Relaxed surfaces of BaLa2O4 (Fd-3m)

Miller indices refer to the conventional cell with roughly a = 10.5 Å. A slab's termination, or an adsorbate's site, needn't be the most stable one. Unless it was free, the lattice is the bulk crystal's, which may come from another functional.

A (100) slab (8 Ba, 16 La and 32 O atoms), relaxed in r2SCAN with the first 26 atoms held:
56
Lattice="7.3991 0 0 0 14.7982 0 0 0 26.2639" pbc="T T F"
O 1.585 1.85 11.637
O 5.814 1.85 11.637
O 1.585 9.249 11.637
O 5.814 9.249 11.637
La 0 0 11.824
La 0 3.7 11.824
La 0 7.399 11.824
La 0 11.099 11.824
O 1.585 5.549 12.011
O 5.814 5.549 12.011
O 1.585 12.948 12.011
O 5.814 12.948 12.011
Ba 3.7 1.85 13.132
Ba 3.7 9.249 13.132
O 0 3.964 14.253
O 0 7.135 14.253
O 0 11.363 14.253
O 0 14.534 14.253
La 1.85 5.549 14.44
La 5.549 5.549 14.44
La 1.85 12.948 14.44
La 5.549 12.948 14.44
O 3.7 3.964 14.627
O 3.7 7.135 14.627
O 3.7 11.363 14.627
O 3.7 14.534 14.627
Ba 0 12.948 8.084
O 3.7 0.293 9.091
O 3.7 10.806 9.091
La 1.912 1.876 9.301
La 5.488 1.876 9.301
O 3.7 3.273 9.324
O 3.7 7.826 9.324
La 1.912 9.222 9.301
La 5.488 9.222 9.301
O 0 0.098 9.356
O 0 11 9.356
O 0 3.183 9.458
O 0 7.915 9.458
Ba 3.7 5.549 10.469
Ba 3.7 12.948 10.471
Ba 0 1.977 15.822
Ba 0 9.122 15.822
O 2.254 5.549 16.79
O 5.145 5.549 16.79
O 2.027 12.948 16.931
O 5.372 12.948 16.931
La 3.7 0.134 16.951
La 3.7 3.726 16.983
La 3.7 7.373 16.983
La 3.7 10.965 16.951
O 2.206 1.784 17.079
O 5.193 1.784 17.079
O 2.206 9.314 17.079
O 5.193 9.314 17.079
Ba 0 12.948 18.106

A (311) slab (16 Ba, 32 La and 64 O atoms), relaxed in r2SCAN:
112
Lattice="12.8156 0 0 4.2719 14.1682 0 0 0 28.4199" pbc="T T F"
La 7.714 7.313 7.895
O 9.439 8.316 8.649
O 8.599 5.529 8.659
O 8.797 1.452 8.838
O 11.886 11.614 8.828
O 2.236 5.137 9.021
O 3.324 8.705 8.978
O 1.163 1.555 9.12
Ba 11.423 2.125 9.168
Ba 13.675 9.621 9.171
O 4.406 12.21 9.196
La 4.005 6.533 9.415
La 3.03 2.888 9.466
O 6.243 7.761 9.465
La 5.13 10.073 9.461
La 6.319 13.617 9.528
La 10.641 6.444 9.61
La 12.961 13.475 9.554
Ba 7.563 3.389 9.801
Ba 9.815 10.649 9.821
O 3.917 0.803 10.051
O 4.982 4.345 10.155
O 7.205 11.333 10.163
O 11.641 4.459 10.442
O 12.561 7.558 10.438
O 10.804 0.354 10.785
O 14.15 11.437 10.785
La 13.824 5.478 10.995
La 16.124 12.534 11.317
O 2.287 3.51 11.603
O 3.202 6.531 11.572
O 9.888 6.685 11.734
O 4.628 10.365 11.673
O 5.551 13.508 11.719
O 12.081 13.734 11.73
Ba 7.422 7.43 12.029
Ba 5.297 0.337 12.132
O 8.724 3.189 12.132
O 10.875 10.217 12.184
La 4.307 4.523 12.485
La 6.605 11.511 12.517
La 9.608 0.955 12.743
La 10.674 4.502 12.719
La 11.766 8.046 12.728
Ba 0.998 1.634 12.83
La 12.837 11.594 12.752
Ba 3.157 8.708 12.997
O 12.689 5.83 13.148
O 14.779 12.928 13.39
O 5.351 2.57 13.459
O 6.248 5.657 13.473
O 8.518 12.583 13.542
O 11.39 2.405 13.593
O 13.551 9.39 13.597
O 7.556 9.499 13.554
La 7.436 3.594 14.151
La 9.651 10.574 14.268
O 3.536 4.778 14.823
O 5.698 11.764 14.827
O 8.57 1.585 14.878
O 9.532 4.669 14.866
O 10.839 8.511 14.947
O 2.309 1.24 15.03
O 11.737 11.598 14.961
O 4.398 8.338 15.272
Ba 13.93 5.461 15.423
Ba 16.09 12.534 15.589
La 4.251 2.574 15.668
La 5.322 6.122 15.692
La 6.413 9.667 15.701
La 7.479 13.213 15.677
La 10.483 2.657 15.903
La 12.78 9.645 15.935
O 6.213 3.952 16.236
O 8.364 10.979 16.288
Ba 11.791 13.831 16.288
Ba 9.665 6.738 16.391
O 5.007 0.434 16.69
O 11.537 0.66 16.701
O 12.459 3.803 16.747
O 7.2 7.483 16.686
O 13.886 7.637 16.848
O 14.801 10.658 16.817
La 0.963 1.634 17.103
La 3.263 8.691 17.425
O 2.938 2.732 17.635
O 6.284 13.814 17.635
O 4.527 6.61 17.982
O 5.447 9.709 17.978
O 9.882 2.835 18.257
O 12.106 9.823 18.265
O 13.17 13.365 18.368
Ba 7.273 3.519 18.598
Ba 9.525 10.779 18.619
La 6.447 7.725 18.81
La 10.769 0.551 18.892
La 4.126 0.694 18.866
La 11.958 4.095 18.959
O 10.845 6.407 18.955
La 13.082 7.635 19.005
La 14.058 11.28 18.954
O 12.681 1.958 19.224
Ba 3.413 4.547 19.249
Ba 5.665 12.043 19.252
O 15.925 12.613 19.3
O 13.763 5.463 19.442
O 14.851 9.032 19.399
O 5.202 2.554 19.592
O 8.291 12.716 19.582
O 7.648 5.852 19.771
O 8.489 8.639 19.761
La 9.373 6.855 20.525

A (211) slab (10 Ba, 20 La and 40 O atoms), relaxed in r2SCAN with the first 26 atoms held:
70
Lattice="7.3991 0 0 0 18.124 0 0 0 26.4797" pbc="T T F"
O 0.264 16.506 11.257
O 3.435 16.506 11.257
O 5.549 4.423 11.867
La 1.85 0 12.172
O 1.85 4.207 12.172
Ba 1.85 6.797 12.172
La 5.549 9.062 12.172
Ba 1.85 11.328 12.172
O 1.85 13.917 12.172
O 5.549 13.701 12.477
O 0.264 1.618 13.087
O 3.435 1.618 13.087
La 0 15.103 13.24
La 3.7 15.103 13.24
O 3.964 10.464 13.392
O 7.135 10.464 13.392
O 1.85 16.506 14.003
Ba 5.549 0.755 14.308
La 1.85 3.021 14.308
Ba 5.549 5.286 14.308
O 5.549 7.875 14.308
La 5.549 12.083 14.308
O 5.549 16.29 14.308
O 1.85 7.66 14.613
O 3.964 13.701 15.223
O 7.135 13.701 15.223
Ba 1.85 5.323 7.956
La 1.85 12.363 8.018
O 1.85 7.857 8.149
O 5.549 7.793 8.273
O 0.382 13.644 8.906
O 3.318 13.644 8.906
La 3.71 8.918 9
La 7.388 8.918 9
O 3.703 4.744 9.364
O 7.396 4.744 9.364
O 1.85 10.698 9.428
La 5.549 5.905 9.962
O 5.549 10.327 9.975
Ba 5.549 12.865 10.079
Ba 5.549 17.481 10.138
La 1.85 15.125 10.173
O 1.85 1.56 10.422
O 5.549 1.623 10.431
La 0.022 2.981 11.009
La 3.677 2.981 11.009
O 3.898 7.849 10.97
O 7.2 7.849 10.97
La 3.721 9.125 15.345
La 7.377 9.125 15.345
O 0.268 4.535 15.61
O 3.432 4.535 15.61
O 5.549 10.321 16.022
O 1.85 1.968 16.519
La 1.85 6.038 16.492
La 5.549 15.232 16.474
Ba 1.85 17.388 16.522
O 5.549 2.015 16.559
O 1.85 10.216 16.658
Ba 1.85 13.869 16.748
O 0.179 15.778 17.308
O 3.521 15.778 17.308
La 3.733 3.126 17.47
La 7.366 3.126 17.47
O 0.307 7.843 17.619
O 3.393 7.843 17.619
O 1.85 4.489 18.176
O 5.549 4.422 18.332
Ba 5.549 6.728 18.497
La 1.85 9.146 18.451

A (100) slab (12 Ba, 24 La and 48 O atoms), relaxed in r2SCAN with the first 30 atoms held:
84
Lattice="7.3991 0 0 0 14.7982 0 0 0 31.4958" pbc="T T F"
Ba 3.7 1.85 13.132
Ba 3.7 9.249 13.132
O 0 3.964 14.253
O 0 7.135 14.253
O 0 11.363 14.253
O 0 14.534 14.253
La 1.85 5.549 14.44
La 5.549 5.549 14.44
La 1.85 12.948 14.44
La 5.549 12.948 14.44
O 3.7 3.964 14.627
O 3.7 7.135 14.627
O 3.7 11.363 14.627
O 3.7 14.534 14.627
Ba 0 1.85 15.748
Ba 0 9.249 15.748
O 2.114 5.549 16.869
O 5.285 5.549 16.869
O 2.114 12.948 16.869
O 5.285 12.948 16.869
La 3.7 0 17.056
La 3.7 3.7 17.056
La 3.7 7.399 17.056
La 3.7 11.099 17.056
O 2.114 1.85 17.243
O 5.285 1.85 17.243
O 2.114 9.249 17.243
O 5.285 9.249 17.243
Ba 0 5.549 18.364
Ba 0 12.948 18.364
Ba 0 12.95 8.082
O 3.7 0.28 9.069
O 3.7 10.821 9.07
O 0 0.108 9.34
La 1.914 1.848 9.292
La 5.485 1.848 9.292
O 3.7 3.263 9.326
O 3.7 7.838 9.328
La 1.915 9.253 9.293
La 5.485 9.253 9.293
O 0 10.992 9.34
O 0 3.2 9.464
O 0 7.902 9.463
Ba 3.7 5.549 10.438
Ba 3.7 12.951 10.492
O 1.601 1.799 11.61
O 5.798 1.799 11.61
O 1.603 9.301 11.613
O 5.796 9.301 11.613
La 0 3.728 11.761
La 0 7.37 11.758
La 0 11.11 11.846
La 0 14.789 11.849
O 1.584 5.552 12.008
O 5.815 5.552 12.008
O 1.574 12.948 12.006
O 5.825 12.948 12.006
O 3.7 3.37 19.422
O 3.7 0.24 19.474
O 3.7 10.846 19.468
La 1.862 1.814 19.718
La 5.537 1.814 19.718
O 3.7 7.698 19.716
La 1.862 9.292 19.679
La 5.537 9.292 19.679
O 0 7.702 19.837
O 0 0.236 19.896
O 0 3.525 19.915
O 0 10.846 19.922
Ba 3.7 5.258 20.992
Ba 3.7 12.984 21.098
O 1.451 1.955 22.02
O 5.948 1.955 22.02
La 0 7.349 22.15
O 1.654 9.222 22.137
O 5.745 9.222 22.137
La 0 3.735 22.224
La 0 11.228 22.245
La 0 0.022 22.256
O 1.448 12.96 22.271
O 5.951 12.96 22.271
O 1.616 5.755 22.366
O 5.783 5.755 22.366
Ba 3.7 8.104 22.907

A (311) slab (24 Ba, 48 La and 96 O atoms), relaxed in r2SCAN with the first 54 atoms held:
168
Lattice="12.8156 0 0 4.2719 14.1682 0 0 0 34.7299" pbc="T T F"
O 8.696 1.518 14.83
O 9.612 4.554 14.83
O 10.832 8.602 14.83
O 11.748 11.638 14.83
O 3.509 4.738 14.942
O 5.645 11.822 14.942
O 2.289 1.242 15.281
O 4.425 8.326 15.281
Ba 13.884 5.474 15.393
Ba 16.02 12.558 15.393
La 4.272 2.576 15.787
La 10.68 2.576 15.787
La 5.34 6.118 15.787
La 6.408 9.66 15.787
La 12.816 9.66 15.787
La 7.476 13.202 15.787
Ba 9.612 6.762 16.182
Ba 11.748 13.846 16.182
O 6.255 3.91 16.294
O 8.391 10.994 16.294
O 5.035 0.414 16.633
O 7.17 7.498 16.633
O 11.748 0.598 16.745
O 12.663 3.634 16.745
O 13.884 7.682 16.745
O 14.799 10.718 16.745
La 1.068 1.61 17.365
La 3.204 8.694 17.365
O 3.204 2.622 17.985
O 4.425 6.67 17.985
O 5.34 9.706 17.985
O 6.56 13.754 17.985
O 9.917 2.806 18.097
O 12.053 9.89 18.097
O 10.832 6.394 18.436
O 12.968 13.478 18.436
Ba 7.476 3.542 18.548
Ba 9.612 10.626 18.548
La 4.272 0.644 18.942
La 10.68 0.644 18.942
La 11.748 4.186 18.942
La 6.408 7.728 18.942
La 12.816 7.728 18.942
La 13.884 11.27 18.942
Ba 3.204 4.83 19.337
Ba 5.34 11.914 19.337
O 12.663 1.978 19.449
O 14.799 9.062 19.449
O 13.578 5.566 19.788
O 15.714 12.65 19.788
O 6.255 1.702 19.9
O 7.476 5.75 19.9
O 8.391 8.786 19.9
O 9.612 12.834 19.9
La 7.669 7.317 7.893
O 8.574 5.532 8.616
O 9.412 8.319 8.594
O 8.753 1.491 8.764
O 11.836 11.618 8.751
O 3.333 8.696 9.033
O 1.18 1.558 9.099
Ba 11.436 2.134 9.098
O 2.255 5.133 9.054
Ba 13.662 9.62 9.099
O 4.452 12.198 9.143
La 12.905 13.502 9.449
La 3.03 2.888 9.524
La 4.015 6.527 9.486
O 6.249 7.756 9.522
La 5.147 10.068 9.502
La 10.618 6.447 9.556
La 6.325 13.624 9.564
Ba 7.536 3.403 9.778
Ba 9.767 10.664 9.758
O 3.915 0.807 10.111
O 4.974 4.339 10.241
O 7.184 11.35 10.236
O 11.63 4.469 10.38
O 12.545 7.549 10.373
O 10.74 0.346 10.642
O 14.111 11.474 10.65
La 13.809 5.473 10.997
La 16.083 12.557 11.204
O 3.195 6.51 11.636
O 12.041 13.762 11.644
O 2.271 3.509 11.665
O 9.862 6.68 11.695
O 4.585 10.406 11.695
O 5.489 13.535 11.745
O 8.681 3.198 12.114
Ba 7.401 7.429 12.088
O 10.82 10.239 12.105
Ba 5.291 0.342 12.177
La 9.585 0.964 12.625
La 4.301 4.511 12.576
La 10.658 4.489 12.647
La 11.735 8.072 12.64
La 6.535 11.545 12.591
La 12.793 11.611 12.618
Ba 1.073 1.617 12.974
Ba 3.169 8.707 13.012
O 12.635 5.85 13.116
O 14.731 12.946 13.241
O 11.436 2.371 13.464
O 6.268 5.61 13.541
O 13.548 9.415 13.469
O 5.34 2.549 13.563
O 7.518 9.533 13.575
O 8.446 12.642 13.598
La 7.467 3.55 14.197
La 9.625 10.618 14.221
La 9.62 6.754 20.533
La 11.735 13.855 20.508
O 12.914 11.831 21.132
O 9.57 0.771 21.155
O 10.819 4.694 21.189
O 11.748 7.755 21.167
O 3.539 0.889 21.261
O 5.652 7.933 21.266
O 6.628 11.526 21.489
O 4.452 4.454 21.614
Ba 1.103 1.597 21.718
Ba 3.199 8.687 21.756
La 5.353 2.232 22.09
La 6.43 5.815 22.083
La 7.502 9.34 22.105
La 8.567 12.861 22.112
La 14.824 12.927 22.139
La 12.786 5.793 22.154
O 6.268 0.065 22.625
Ba 9.687 2.875 22.641
O 8.406 7.106 22.616
Ba 11.797 9.963 22.553
O 7.225 3.624 23.035
O 15.87 10.938 22.985
O 16.774 14.066 23.035
O 13.893 3.794 23.094
O 14.817 6.795 23.065
O 9.318 10.71 23.086
La 5.277 11.916 23.526
La 3.278 4.831 23.733
O 6.348 9.958 24.088
O 7.249 12.999 24.08
O 4.543 2.755 24.357
O 5.458 5.835 24.35
O 12.113 5.965 24.489
O 14.175 13.122 24.494
O 13.173 9.497 24.619
Ba 9.551 6.901 24.952
Ba 11.592 13.808 24.971
La 11.94 0.236 25.228
O 10.838 2.548 25.208
La 13.072 3.777 25.244
La 6.469 3.858 25.174
La 14.058 7.416 25.206
La 15.035 10.848 25.166
La 8.455 10.97 25.281
Ba 3.425 0.684 25.631
Ba 5.652 8.17 25.632
O 3.092 8.746 25.631
O 4.091 12.274 25.587
O 0.939 1.608 25.697
O 2.017 5.171 25.676
O 8.334 8.813 25.966
O 9.523 12.855 25.978
O 7.675 1.985 26.136
O 8.514 4.772 26.114
La 9.419 2.987 26.837
